Relaxed surfaces of PrFeGe2O7 (P21/c)

Miller indices refer to the conventional cell with roughly a = 7.4 Å, b = 6.7 Å, c = 13.2 Å, beta = 117.4°. A slab's termination, or an adsorbate's site, needn't be the most stable one. Unless it was free, the lattice is the bulk crystal's, which may come from another functional.

A (001) slab with O2H added as an adsorbate (8 Fe, 16 Ge, 1 H, 58 O and 8 Pr atoms, net moment 1 μB), relaxed in r2SCAN+U with the first 28 atoms held:
91
Lattice="9.8665 0 0 -0.8907 9.8262 0 0 0 26.7425" pbc="T T F"
O 3.945 3.704 5.966
O 8.432 8.618 5.966
Fe 2.256 2.871 6.458
Fe 6.744 7.784 6.459
O 1.71 0.982 6.557
O 6.197 5.895 6.559
O 0.668 3.59 6.666
O 5.156 8.503 6.667
Ge 4.832 4.878 6.866
Ge -0.546 9.791 6.865
O 8.915 1.056 7.586
O 3.535 5.97 7.586
O 5.357 3.954 8.354
O -0.019 8.865 8.351
O 2.609 3.373 8.509
O 7.096 8.285 8.509
Ge 7.877 0.215 8.769
Pr 0.095 3.014 8.814
Ge 2.498 5.128 8.768
Pr 4.581 7.927 8.814
O 6.205 0.532 8.941
O 0.827 5.445 8.941
O 8.158 4.431 9.181
O 2.779 9.344 9.184
Pr 4.308 1.886 9.572
Ge 6.495 4.43 9.63
Pr 8.795 6.799 9.571
Ge 1.116 9.344 9.629
O 1.862 1.217 10.114
O 6.352 6.128 10.117
O 8.756 0.904 10.165
O 3.376 5.821 10.163
O 6.043 3.113 10.68
O 0.658 8.027 10.678
O 0.186 3.196 11.444
O 3.112 3.366 11.401
O 4.674 8.105 11.428
O 7.601 8.277 11.413
Ge 8.815 0.131 11.781
O 4.875 0.996 11.774
Ge 3.439 5.045 11.776
O -0.505 5.907 11.779
Fe 1.653 2.068 11.877
Fe 6.137 6.976 11.879
Fe 6.373 2.264 12.364
Fe 0.988 7.184 12.364
O 0.521 0.469 12.468
Ge 9.175 4.314 12.477
O 5.008 5.374 12.47
Ge 3.795 9.224 12.457
O 7.624 0.911 12.806
O 2.243 5.822 12.803
O 2.152 8.751 12.832
O 7.533 3.832 12.853
O 2.528 1.817 13.56
O 7.01 6.717 13.564
O 5.511 2.386 14.133
O 0.081 4.335 14.093
O 0.113 7.331 14.121
O 4.581 9.227 14.064
Ge 3.803 2.377 14.611
Ge 8.272 7.327 14.597
Pr 5.964 4.875 14.685
Pr 0.56 9.814 14.673
O 8.114 8.983 15.039
O 3.659 4.032 15.064
O -0.055 1.771 15.317
O 4.439 6.646 15.292
Pr 2.092 5.703 15.41
Pr 7.44 0.842 15.451
Ge 9.332 3.404 15.497
Ge 3.976 8.284 15.452
O 2.218 8.24 15.718
O 7.59 3.364 15.793
O 3.415 1.191 15.875
O 7.917 6.162 15.894
O 4.712 9.381 16.647
O 0.23 4.53 16.663
Ge 8.926 5.758 17.343
Ge 4.392 0.746 17.351
O 8.002 1.389 17.598
O 5.295 2.192 17.603
O 2.592 6.317 17.566
O -0.078 7.214 17.668
Fe 1.768 7.855 17.765
Fe 7.101 2.849 17.966
O 7.858 4.792 18.304
O 2.425 9.603 18.278
H 7.681 4.658 19.673
O 6.842 3.044 20.012
O 7.349 4.131 20.551

A (001) slab (8 Fe, 16 Ge, 56 O and 8 Pr atoms), relaxed in r2SCAN+U with the first 28 atoms held:
88
Lattice="9.8665 0 0 -0.8907 9.8262 0 0 0 26.7425" pbc="T T F"
O 3.945 3.704 5.966
O 8.432 8.618 5.966
Fe 2.256 2.871 6.458
Fe 6.744 7.784 6.459
O 1.71 0.982 6.557
O 6.197 5.895 6.559
O 0.668 3.59 6.666
O 5.156 8.503 6.667
Ge 4.832 4.878 6.866
Ge -0.546 9.791 6.865
O 8.915 1.056 7.586
O 3.535 5.97 7.586
O 5.357 3.954 8.354
O -0.019 8.865 8.351
O 2.609 3.373 8.509
O 7.096 8.285 8.509
Ge 7.877 0.215 8.769
Pr 0.095 3.014 8.814
Ge 2.498 5.128 8.768
Pr 4.581 7.927 8.814
O 6.205 0.532 8.941
O 0.827 5.445 8.941
O 8.158 4.431 9.181
O 2.779 9.344 9.184
Pr 4.308 1.886 9.572
Ge 6.495 4.43 9.63
Pr 8.795 6.799 9.571
Ge 1.116 9.344 9.629
O 1.863 1.216 10.116
O 6.352 6.129 10.117
O 8.754 0.908 10.164
O 3.376 5.822 10.164
O 6.04 3.113 10.679
O 0.659 8.027 10.68
O 0.187 3.194 11.436
O 3.112 3.367 11.405
O 4.676 8.107 11.436
O 7.601 8.279 11.405
Ge 8.815 0.133 11.777
O 4.877 0.995 11.777
Ge 3.437 5.047 11.778
O -0.503 5.908 11.777
Fe 1.654 2.068 11.879
Fe 6.142 6.981 11.879
Fe 6.37 2.269 12.366
Fe 0.99 7.182 12.366
O 0.52 0.468 12.469
Ge 9.175 4.312 12.466
O 5.008 5.379 12.469
Ge 3.796 9.226 12.466
O 7.623 0.909 12.808
O 7.531 3.839 12.839
O 2.245 5.824 12.807
O 2.152 8.752 12.837
O 2.527 1.816 13.564
O 7.013 6.731 13.565
O 5.502 2.4 14.128
O 0.089 4.32 14.079
O 0.123 7.313 14.128
O 4.574 9.234 14.079
Ge 3.797 2.389 14.614
Ge 8.284 7.302 14.615
Pr 5.948 4.895 14.673
Pr 0.569 9.808 14.673
O 3.647 4.046 15.063
O 8.135 8.958 15.065
O -0.06 1.749 15.304
O 4.43 6.662 15.305
Pr 7.451 0.799 15.427
Pr 2.073 5.714 15.429
Ge 9.341 3.385 15.474
Ge 3.962 8.298 15.475
O 7.582 3.336 15.731
O 2.204 8.249 15.732
O 3.423 1.214 15.891
O 7.913 6.125 15.889
O 0.22 4.495 16.656
O 4.706 9.408 16.658
Ge 4.392 0.773 17.378
Ge 8.881 5.686 17.377
O 7.969 1.424 17.578
O 2.594 6.336 17.576
O 5.279 2.225 17.689
O -0.096 7.138 17.684
Fe 7.111 2.941 17.783
Fe 1.735 7.853 17.785
O 7.792 4.696 18.275
O 2.412 9.608 18.275
